Relaxed structures: I4/mmm Ba4As2O(101) on 4H SiC(10-10)

2 cells of Ba4As2O(101) on 3 of SiC(10-10), with [1-1-1] along [1-210]; the film is strained by +2.5% and −2.0% in the plane and +0.3% along its normal. The learned potential PET-MAD placed the film on the substrate, for up to three pairs of terminations. DFT then relaxed up to 6 Å on each side of the interface, with the rest of the substrate held and the rest of the film rigid, and the same atoms of each slab alone.

The interface (20 As, 40 Ba, 84 C, 10 O and 84 Si atoms), relaxed in r2SCAN+rVV10:
238
Lattice="-9.2219 0 0 -3.074 -10.0628 0 0 0 56" pbc="T T F"
C -10.76 -9.369 6.835
C -7.686 -9.369 6.835
C -4.612 -9.369 6.835
Si -10.759 -7.664 6.896
Si -7.686 -7.664 6.896
Si -4.612 -7.664 6.896
Si -9.224 -0.078 7.444
Si -6.15 -0.078 7.444
Si -3.076 -0.078 7.444
C -9.224 -6.804 7.454
C -6.15 -6.804 7.454
C -3.076 -6.804 7.454
Si -9.224 -4.997 7.75
Si -6.15 -4.997 7.75
Si -3.076 -4.997 7.75
C -9.224 -1.869 7.681
C -6.15 -1.869 7.681
C -3.076 -1.869 7.681
Si -7.687 -2.442 8.415
Si -4.613 -2.442 8.415
Si -1.539 -2.442 8.415
C -7.686 -4.374 8.488
C -4.612 -4.374 8.488
C -1.538 -4.374 8.488
C -9.223 -9.436 9.361
C -6.149 -9.436 9.361
C -3.075 -9.436 9.361
Si -9.222 -7.596 9.396
Si -6.148 -7.596 9.396
Si -3.074 -7.596 9.396
Si -10.759 -10.061 10.232
Si -7.686 -10.061 10.232
Si -4.612 -10.061 10.232
C -10.759 -6.894 10.22
C -7.685 -6.894 10.22
C -4.611 -6.894 10.22
Si -7.685 -5.016 10.292
Si -4.611 -5.016 10.292
Si -1.537 -5.016 10.292
C -7.686 -1.884 10.269
C -4.612 -1.884 10.269
C -1.538 -1.884 10.269
C -9.222 -4.399 11.137
C -6.148 -4.399 11.137
C -3.075 -4.399 11.137
Si -9.222 -2.484 11.13
Si -6.148 -2.484 11.13
Si -3.074 -2.484 11.13
C -10.759 -9.438 12.026
C -7.685 -9.438 12.026
C -4.611 -9.438 12.026
Si -10.759 -7.546 12.026
Si -7.685 -7.546 12.026
Si -4.611 -7.546 12.026
Si -9.222 -10.062 12.913
Si -6.148 -10.062 12.913
Si -3.074 -10.062 12.913
C -9.222 -6.916 12.913
C -6.148 -6.916 12.913
C -3.074 -6.916 12.913
Si -9.222 -5.03 12.913
Si -6.148 -5.03 12.913
Si -3.074 -5.03 12.913
C -9.222 -1.884 12.913
C -6.148 -1.884 12.913
C -3.074 -1.884 12.913
C -7.685 -4.407 13.801
C -4.611 -4.407 13.801
C -1.537 -4.407 13.801
Si -7.685 -2.515 13.801
Si -4.611 -2.515 13.801
Si -1.537 -2.515 13.801
C -9.222 -9.438 14.688
C -6.148 -9.438 14.688
C -3.074 -9.438 14.688
Si -9.222 -7.546 14.688
Si -6.148 -7.546 14.688
Si -3.074 -7.546 14.688
Si -10.759 -10.062 15.576
Si -7.685 -10.062 15.576
Si -4.611 -10.062 15.576
C -10.759 -6.916 15.576
C -7.685 -6.916 15.576
C -4.611 -6.916 15.576
Si -7.685 -5.03 15.576
Si -4.611 -5.03 15.576
Si -1.537 -5.03 15.576
C -7.685 -1.884 15.576
C -4.611 -1.884 15.576
C -1.537 -1.884 15.576
C -9.222 -4.407 16.463
C -6.148 -4.407 16.463
C -3.074 -4.407 16.463
Si -9.222 -2.515 16.463
Si -6.148 -2.515 16.463
Si -3.074 -2.515 16.463
C -10.759 -9.438 17.35
C -7.685 -9.438 17.35
C -4.611 -9.438 17.35
Si -10.759 -7.546 17.35
Si -7.685 -7.546 17.35
Si -4.611 -7.546 17.35
Si -9.222 -10.062 18.238
Si -6.148 -10.062 18.238
Si -3.074 -10.062 18.238
C -9.222 -6.916 18.238
C -6.148 -6.916 18.238
C -3.074 -6.916 18.238
Si -9.222 -5.03 18.238
Si -6.148 -5.03 18.238
Si -3.074 -5.03 18.238
C -9.222 -1.884 18.238
C -6.148 -1.884 18.238
C -3.074 -1.884 18.238
C -7.685 -4.407 19.125
C -4.611 -4.407 19.125
C -1.537 -4.407 19.125
Si -7.685 -2.515 19.125
Si -4.611 -2.515 19.125
Si -1.537 -2.515 19.125
C -9.238 -9.435 20.03
C -6.137 -9.439 20.011
C -3.062 -9.438 20.025
Si -9.228 -7.534 20.033
Si -6.142 -7.537 20.019
Si -3.073 -7.539 20.031
Si -7.688 -10.046 20.875
Si -4.596 -10.041 20.894
C -10.767 -6.934 20.916
C -7.674 -6.923 20.891
C -4.615 -6.928 20.912
Si -10.759 -5.058 20.881
Si -7.679 -5.045 20.885
Si -4.613 -5.047 20.891
C -7.691 -1.872 20.919
C -4.606 -1.872 20.928
C -1.542 -1.864 20.918
Si -10.763 -10.043 20.965
C -9.232 -4.403 21.731
C -6.145 -4.406 21.75
C -3.062 -4.4 21.756
Si -9.229 -2.537 21.766
Si -6.158 -2.535 21.768
Si -3.066 -2.547 21.755
C -7.667 -9.422 22.649
C -4.581 -9.433 22.709
Si -7.668 -7.51 22.709
C -10.766 -9.434 22.768
Si -10.776 -7.529 22.78
Si -4.61 -7.51 22.757
Si -3.066 -0.012 23.363
C -9.211 -6.925 23.514
Si -9.219 -5.099 23.482
Si -6.146 -5.089 23.545
Si -3.073 -5.11 23.52
C -6.152 -6.93 23.608
C -3.089 -6.917 23.577
C -9.222 -1.871 23.592
C -6.155 -1.825 23.627
Si -3.08 -10.037 23.686
Si -9.163 -9.941 23.696
C -3.065 -1.83 23.753
Si -7.686 -2.68 24.184
Si -4.649 -2.684 24.219
C -7.692 -4.407 24.281
C -4.599 -4.407 24.288
C -1.531 -4.428 24.294
Si -1.477 -2.616 24.418
Ba -8.072 -6.594 25.936
As -3.593 -9.776 26.047
Ba -4.294 -6.52 26.159
As -1.56 -4.187 26.334
Ba -6.731 -0.428 26.72
Ba -3.26 -1.293 27.013
As -5.928 -3.237 28.1
As -7.613 -8.607 28.353
Ba -9.001 -2.696 28.712
Ba -10.404 -7.416 29.222
Ba -4.596 -9.189 29.286
O -2.21 -1.731 29.342
O -3.736 -6.75 29.38
Ba -3.235 -4.201 29.357
Ba -6.537 -5.904 30.293
Ba -5.069 -0.934 30.606
As -11.126 -10.02 31.317
As -9.589 -4.989 31.317
Ba -3.242 -6.884 31.962
Ba -1.705 -1.853 31.962
As -6.121 -8.778 32.609
As -4.584 -3.747 32.609
Ba -9.049 -7.883 33.572
Ba -7.512 -2.852 33.572
Ba -3.324 -9.606 34.43
O -2.553 -7.095 34.429
Ba -1.787 -4.574 34.43
O -1.016 -2.063 34.429
Ba -5.278 -6.3 35.287
Ba -3.741 -1.269 35.287
As -8.211 -5.399 36.252
As -6.674 -0.368 36.252
Ba -11.086 -7.294 36.898
Ba -9.549 -2.263 36.898
As -4.743 -9.188 37.544
As -3.206 -4.157 37.544
Ba -7.671 -8.293 38.507
Ba -6.134 -3.262 38.507
Ba -11.168 -10.016 39.365
O -10.397 -7.505 39.365
Ba -9.631 -4.985 39.365
O -8.86 -2.473 39.365
Ba -3.9 -6.71 40.222
Ba -2.363 -1.679 40.222
As -6.833 -5.809 41.188
As -5.296 -0.778 41.188
Ba -9.708 -7.704 41.833
Ba -8.171 -2.673 41.833
As -3.365 -9.598 42.48
As -1.828 -4.567 42.48
Ba -6.293 -8.703 43.442
Ba -4.756 -3.672 43.442
O -9.019 -7.915 44.3
Ba -8.253 -5.395 44.301
O -7.482 -2.883 44.3
Ba -6.716 -0.363 44.301
Ba -2.551 -7.091 45.076
Ba -1.014 -2.06 45.076
As -5.517 -6.22 46.195
As -3.98 -1.189 46.195
Ba -8.684 -8.011 46.895
Ba -7.147 -2.98 46.895
As -11.313 -9.96 47.204
As -9.776 -4.928 47.204
Ba -5.17 -9.077 47.985
Ba -3.633 -4.046 47.985
O -7.329 -8.406 49.032
O -5.792 -3.374 49.032
Ba -7.19 -5.713 49.203
Ba -5.653 -0.681 49.203

The strained slab of I4/mmm Ba4As2O(101) alone (20 As, 40 Ba and 10 O atoms), relaxed in r2SCAN+rVV10:
70
Lattice="-9.2219 0 0 -3.074 -10.0628 0 0 0 38.4" pbc="T T F"
Ba -7.739 -5.486 7.632
Ba -6.201 -0.454 7.634
Ba -3.985 -6.572 8.399
Ba -2.448 -1.543 8.399
As -12.028 -9.688 8.479
As -10.49 -4.657 8.482
As -7.26 -8.374 9.228
As -5.723 -3.346 9.223
Ba -10.196 -7.482 10.496
Ba -8.657 -2.454 10.496
O -3.771 -6.649 10.949
O -2.234 -1.618 10.949
Ba -4.568 -9.155 11.105
Ba -3.035 -4.122 11.107
Ba -6.391 -5.864 11.89
Ba -4.853 -0.826 11.895
As -10.938 -10.008 12.931
As -9.401 -4.976 12.931
Ba -3.054 -6.872 13.576
Ba -1.516 -1.84 13.576
As -5.933 -8.766 14.223
As -4.396 -3.734 14.223
Ba -8.861 -7.87 15.185
Ba -7.324 -2.839 15.185
Ba -3.136 -9.593 16.044
O -2.365 -7.082 16.043
Ba -1.599 -4.562 16.044
O -0.828 -2.051 16.043
Ba -5.09 -6.287 16.901
Ba -3.553 -1.256 16.901
As -8.023 -5.386 17.866
As -6.486 -0.355 17.866
Ba -10.898 -7.282 18.512
Ba -9.361 -2.25 18.512
As -4.555 -9.176 19.158
As -3.018 -4.144 19.158
Ba -7.483 -8.28 20.121
Ba -5.946 -3.249 20.121
Ba -10.98 -10.003 20.979
O -10.209 -7.492 20.978
Ba -9.443 -4.972 20.979
O -8.672 -2.461 20.978
Ba -3.712 -6.698 21.836
Ba -2.175 -1.666 21.836
As -6.645 -5.797 22.801
As -5.108 -0.765 22.801
Ba -9.52 -7.692 23.447
Ba -7.983 -2.66 23.447
As -3.177 -9.586 24.093
As -1.64 -4.554 24.093
Ba -6.105 -8.69 25.056
Ba -4.568 -3.659 25.056
O -8.831 -7.902 25.914
Ba -8.065 -5.382 25.915
O -7.294 -2.871 25.914
Ba -6.528 -0.351 25.915
Ba -2.363 -7.079 26.689
Ba -0.826 -2.047 26.689
As -5.329 -6.208 27.809
As -3.792 -1.176 27.809
Ba -8.496 -7.999 28.509
Ba -6.959 -2.967 28.509
As -11.125 -9.947 28.818
As -9.588 -4.916 28.818
Ba -4.982 -9.064 29.599
Ba -3.445 -4.033 29.599
O -7.141 -8.393 30.646
O -5.604 -3.362 30.646
Ba -7.002 -5.7 30.817
Ba -5.465 -0.669 30.817

The interface (20 As, 40 Ba, 84 C, 10 O and 84 Si atoms), relaxed in r2SCAN+rVV10:
238
Lattice="-9.2219 0 0 -3.074 -10.0628 0 0 0 56" pbc="T T F"
C -10.76 -9.369 6.507
C -7.686 -9.369 6.507
C -4.612 -9.369 6.507
Si -10.759 -7.664 6.568
Si -7.686 -7.664 6.568
Si -4.612 -7.664 6.568
C -9.224 -6.804 7.125
C -6.15 -6.804 7.125
C -3.076 -6.804 7.125
Si -9.224 -0.078 7.116
Si -6.15 -0.078 7.116
Si -3.076 -0.078 7.116
Si -9.224 -4.997 7.422
Si -6.15 -4.997 7.422
Si -3.076 -4.997 7.422
C -9.224 -1.869 7.353
C -6.15 -1.869 7.353
C -3.076 -1.869 7.353
Si -7.687 -2.442 8.087
Si -4.613 -2.442 8.087
Si -1.539 -2.442 8.087
C -7.686 -4.374 8.159
C -4.612 -4.374 8.159
C -1.538 -4.374 8.159
C -9.223 -9.436 9.033
C -6.149 -9.436 9.033
C -3.075 -9.436 9.033
Si -9.222 -7.596 9.068
Si -6.148 -7.596 9.068
Si -3.074 -7.596 9.068
Si -10.759 -10.061 9.904
Si -7.686 -10.061 9.904
Si -4.612 -10.061 9.904
C -10.759 -6.894 9.892
C -7.685 -6.894 9.892
C -4.611 -6.894 9.892
C -7.686 -1.884 9.941
C -4.612 -1.884 9.941
C -1.538 -1.884 9.941
Si -7.685 -5.016 9.964
Si -4.611 -5.016 9.964
Si -1.537 -5.016 9.964
C -9.222 -4.399 10.809
C -6.148 -4.399 10.809
C -3.075 -4.399 10.809
Si -9.222 -2.484 10.802
Si -6.148 -2.484 10.802
Si -3.074 -2.484 10.802
C -10.759 -9.438 11.698
C -7.685 -9.438 11.698
C -4.611 -9.438 11.698
Si -10.759 -7.546 11.698
Si -7.685 -7.546 11.698
Si -4.611 -7.546 11.698
Si -9.222 -10.062 12.585
Si -6.148 -10.062 12.585
Si -3.074 -10.062 12.585
C -9.222 -6.916 12.585
C -6.148 -6.916 12.585
C -3.074 -6.916 12.585
Si -9.222 -5.03 12.585
Si -6.148 -5.03 12.585
Si -3.074 -5.03 12.585
C -9.222 -1.884 12.585
C -6.148 -1.884 12.585
C -3.074 -1.884 12.585
C -7.685 -4.407 13.473
C -4.611 -4.407 13.473
C -1.537 -4.407 13.473
Si -7.685 -2.515 13.473
Si -4.611 -2.515 13.473
Si -1.537 -2.515 13.473
C -9.222 -9.438 14.36
C -6.148 -9.438 14.36
C -3.074 -9.438 14.36
Si -9.222 -7.546 14.36
Si -6.148 -7.546 14.36
Si -3.074 -7.546 14.36
Si -10.759 -10.062 15.247
Si -7.685 -10.062 15.247
Si -4.611 -10.062 15.247
C -10.759 -6.916 15.247
C -7.685 -6.916 15.247
C -4.611 -6.916 15.247
Si -7.685 -5.03 15.247
Si -4.611 -5.03 15.247
Si -1.537 -5.03 15.247
C -7.685 -1.884 15.247
C -4.611 -1.884 15.247
C -1.537 -1.884 15.247
C -9.222 -4.407 16.135
C -6.148 -4.407 16.135
C -3.074 -4.407 16.135
Si -9.222 -2.515 16.135
Si -6.148 -2.515 16.135
Si -3.074 -2.515 16.135
C -10.759 -9.438 17.022
C -7.685 -9.438 17.022
C -4.611 -9.438 17.022
Si -10.759 -7.546 17.022
Si -7.685 -7.546 17.022
Si -4.611 -7.546 17.022
Si -9.222 -10.062 17.91
Si -6.148 -10.062 17.91
Si -3.074 -10.062 17.91
C -9.222 -6.916 17.91
C -6.148 -6.916 17.91
C -3.074 -6.916 17.91
Si -9.222 -5.03 17.91
Si -6.148 -5.03 17.91
Si -3.074 -5.03 17.91
C -9.222 -1.884 17.91
C -6.148 -1.884 17.91
C -3.074 -1.884 17.91
C -7.685 -4.407 18.797
C -4.611 -4.407 18.797
C -1.537 -4.407 18.797
Si -7.685 -2.515 18.797
Si -4.611 -2.515 18.797
Si -1.537 -2.515 18.797
C -9.227 -9.428 19.685
C -6.149 -9.435 19.68
C -3.067 -9.435 19.693
Si -9.216 -7.524 19.689
Si -6.144 -7.527 19.696
Si -3.081 -7.528 19.691
Si -7.693 -10.055 20.55
Si -4.615 -10.054 20.531
C -10.761 -6.917 20.547
Si -10.746 -10.056 20.57
C -7.681 -6.919 20.561
C -4.609 -6.922 20.579
Si -10.757 -5.031 20.587
Si -7.68 -5.039 20.581
Si -4.613 -5.037 20.59
C -7.683 -1.872 20.594
C -4.624 -1.876 20.591
C -1.529 -1.871 20.593
Si -3.08 -2.547 21.414
C -9.212 -4.415 21.468
C -6.151 -4.417 21.47
C -3.074 -4.406 21.474
Si -9.204 -2.558 21.451
Si -6.162 -2.541 21.487
C -7.695 -9.406 22.302
C -10.743 -9.403 22.39
C -4.609 -9.398 22.353
Si -10.771 -7.48 22.358
Si -7.688 -7.508 22.389
Si -4.596 -7.477 22.427
Si -9.216 -0.067 22.946
Si -6.174 -10.004 23.075
C -9.228 -6.926 23.174
C -6.157 -6.936 23.221
C -3.06 -6.929 23.238
Si -9.171 -9.992 23.319
Si -9.167 -5.082 23.32
Si -6.192 -5.059 23.328
Si -3.075 -5.101 23.338
C -9.197 -1.84 23.325
C -6.17 -1.833 23.311
C -3.084 -1.784 23.32
Si -4.631 -2.651 23.857
Si -1.545 -2.635 23.855
C -4.616 -4.37 24.045
C -1.526 -4.359 24.023
C -7.681 -4.391 24.155
Si -7.651 -2.56 24.27
Ba -10.848 -7.975 25.575
O -7.726 -2.008 25.816
Ba -6.641 -6.923 26.159
O -9.065 -6.651 26.595
Ba -9.305 -4.202 26.604
Ba -5.445 -2.283 27.362
As -3.912 -8.103 28.251
Ba -8.869 -1.111 28.436
As -2.534 -3.092 28.481
Ba -9.896 -6.853 28.897
As -7.31 -4.32 29.357
As -9.028 -9.858 29.56
Ba -4.37 -5.369 30.175
Ba -2.826 -0.233 30.308
O -9.469 -1.077 31.061
Ba -10.059 -3.647 31.155
Ba -11.697 -8.72 31.269
O -10.565 -6.26 31.326
Ba -8.138 -6.987 32.06
Ba -6.601 -1.955 32.06
As -5.204 -7.888 33.025
As -3.667 -2.857 33.025
Ba -2.33 -5.993 33.67
Ba -0.793 -0.961 33.67
As -10.21 -9.13 34.317
As -8.673 -4.098 34.317
Ba -7.281 -10.025 35.28
Ba -5.744 -4.994 35.28
Ba -3.785 -8.302 36.138
O -3.019 -5.782 36.137
Ba -2.248 -3.271 36.138
O -1.482 -0.751 36.137
Ba -9.516 -6.577 36.995
Ba -7.979 -1.545 36.995
As -6.582 -7.478 37.96
As -5.045 -2.446 37.96
Ba -3.708 -5.583 38.606
Ba -2.171 -0.551 38.606
As -11.588 -8.72 39.252
As -10.051 -3.688 39.252
Ba -8.659 -9.615 40.215
Ba -7.122 -4.584 40.215
Ba -5.163 -7.892 41.073
O -4.397 -5.372 41.073
Ba -3.626 -2.861 41.073
O -2.86 -0.341 41.073
Ba -10.894 -6.167 41.93
Ba -9.357 -1.135 41.93
As -7.96 -7.068 42.895
As -6.423 -2.036 42.895
Ba -5.086 -5.173 43.541
Ba -3.549 -0.141 43.541
As -3.744 -8.31 44.188
As -2.207 -3.278 44.188
Ba -9.963 -9.19 45.238
Ba -8.426 -4.158 45.238
Ba -6.586 -7.461 45.992
Ba -5.049 -2.43 45.992
O -7.37 -9.975 46.177
O -5.833 -4.943 46.177
Ba -2.964 -5.797 46.628
Ba -1.427 -0.766 46.628
As -9.273 -6.677 47.903
As -7.736 -1.646 47.903
As -4.815 -7.998 48.606
As -3.278 -2.966 48.606
Ba -7.541 -9.916 48.733
Ba -6.004 -4.885 48.733
Ba -11.31 -8.812 49.538
Ba -9.773 -3.781 49.538

The strained slab of I4/mmm Ba4As2O(101) alone (20 As, 40 Ba and 10 O atoms), relaxed in r2SCAN+rVV10:
70
Lattice="-9.2219 0 0 -3.074 -10.0628 0 0 0 38.4" pbc="T T F"
Ba -10.447 -9.074 7.622
Ba -8.91 -4.044 7.622
O -9.061 -6.704 7.745
O -7.523 -1.671 7.745
Ba -6.916 -7.386 8.852
Ba -5.38 -2.353 8.851
As -3.853 -8.273 9.603
As -2.317 -3.242 9.603
Ba -10.462 -6.321 9.883
Ba -8.926 -1.289 9.882
As -8.819 -9.552 10.582
As -7.282 -4.521 10.582
Ba -4.334 -5.394 11.718
Ba -2.797 -0.363 11.718
Ba -11.514 -8.747 12.49
O -10.708 -6.238 12.489
Ba -9.977 -3.715 12.49
O -9.171 -1.207 12.49
Ba -8.111 -7 13.327
Ba -6.574 -1.969 13.327
As -5.177 -7.901 14.292
As -3.64 -2.87 14.292
Ba -2.303 -6.006 14.938
Ba -0.766 -0.974 14.938
As -10.183 -9.143 15.584
As -8.646 -4.112 15.584
Ba -7.254 -10.038 16.547
Ba -5.717 -5.007 16.547
Ba -3.758 -8.315 17.405
O -2.992 -5.795 17.404
Ba -2.221 -3.284 17.405
O -1.455 -0.764 17.404
Ba -9.489 -6.59 18.262
Ba -7.952 -1.558 18.262
As -6.555 -7.491 19.227
As -5.018 -2.46 19.227
Ba -3.681 -5.596 19.873
Ba -2.144 -0.564 19.873
As -11.561 -8.733 20.519
As -10.024 -3.702 20.519
Ba -8.632 -9.628 21.482
Ba -7.095 -4.597 21.482
Ba -5.136 -7.905 22.34
O -4.37 -5.385 22.34
Ba -3.599 -2.874 22.34
O -2.833 -0.354 22.34
Ba -10.867 -6.18 23.197
Ba -9.33 -1.148 23.197
As -7.933 -7.081 24.163
As -6.396 -2.05 24.163
Ba -5.059 -5.186 24.808
Ba -3.522 -0.154 24.808
As -3.717 -8.323 25.455
As -2.18 -3.292 25.455
Ba -9.936 -9.203 26.505
Ba -8.399 -4.171 26.505
Ba -6.559 -7.474 27.26
Ba -5.022 -2.443 27.26
O -7.343 -9.988 27.444
O -5.806 -4.957 27.444
Ba -2.938 -5.811 27.895
Ba -1.4 -0.779 27.895
As -9.246 -6.69 29.17
As -7.709 -1.659 29.17
As -4.788 -8.011 29.873
As -3.251 -2.979 29.873
Ba -7.514 -9.929 30
Ba -5.977 -4.898 30
Ba -11.283 -8.826 30.805
Ba -9.746 -3.794 30.805
